Relaxed crystal structures

TmZrPd4Sn2 (R-3m), relaxed in PBE:
{"group": "R-3m", "cell": {"a": 4.713, "c": 23.385}, "sites": [["Tm", "3a", 0, 0, 0], ["Zr", "3b", 0, 0, 0.5], ["Sn", "6c", 0, 0, 0.2494], ["Pd", "6c", 0, 0, 0.1275], ["Pd", "6c", 0, 0, 0.3802]]}

TmHfPd4Sn2 (R-3m), relaxed in PBE:
{"group": "R-3m", "cell": {"a": 4.706, "c": 23.383}, "sites": [["Tm", "3a", 0, 0, 0], ["Hf", "3b", 0, 0, 0.5], ["Sn", "6c", 0, 0, 0.2505], ["Pd", "6c", 0, 0, 0.1299], ["Pd", "6c", 0, 0, 0.3819]]}

TmZrPd4Sn2 (P4/mmm), relaxed in PBE:
{"group": "P4/mmm", "cell": {"a": 4.771, "c": 6.587}, "sites": [["Tm", "1a", 0, 0, 0], ["Zr", "1d", 0.5, 0.5, 0.5], ["Sn", "1c", 0.5, 0.5, 0], ["Sn", "1b", 0, 0, 0.5], ["Pd", "4i", 0, 0.5, 0.2643]]}

TmScPt4Sn2 (P4/mmm), relaxed in PBE:
{"group": "P4/mmm", "cell": {"a": 4.695, "c": 6.816}, "sites": [["Tm", "1a", 0, 0, 0], ["Sc", "1d", 0.5, 0.5, 0.5], ["Sn", "1c", 0.5, 0.5, 0], ["Sn", "1b", 0, 0, 0.5], ["Pt", "4i", 0, 0.5, 0.2634]]}

Tm2Zr3Pd10Sn5 (R-3m), relaxed in PBE:
{"group": "R-3m", "cell": {"a": 4.708, "c": 58.324}, "sites": [["Zr", "3a", 0, 0, 0], ["Zr", "6c", 0, 0, 0.1992], ["Tm", "6c", 0, 0, 0.4003], ["Sn", "6c", 0, 0, 0.1006], ["Sn", "6c", 0, 0, 0.3002], ["Sn", "3b", 0, 0, 0.5], ["Pd", "6c", 0, 0, 0.048], ["Pd", "6c", 0, 0, 0.1497], ["Pd", "6c", 0, 0, 0.247], ["Pd", "6c", 0, 0, 0.3491], ["Pd", "6c", 0, 0, 0.4512]]}
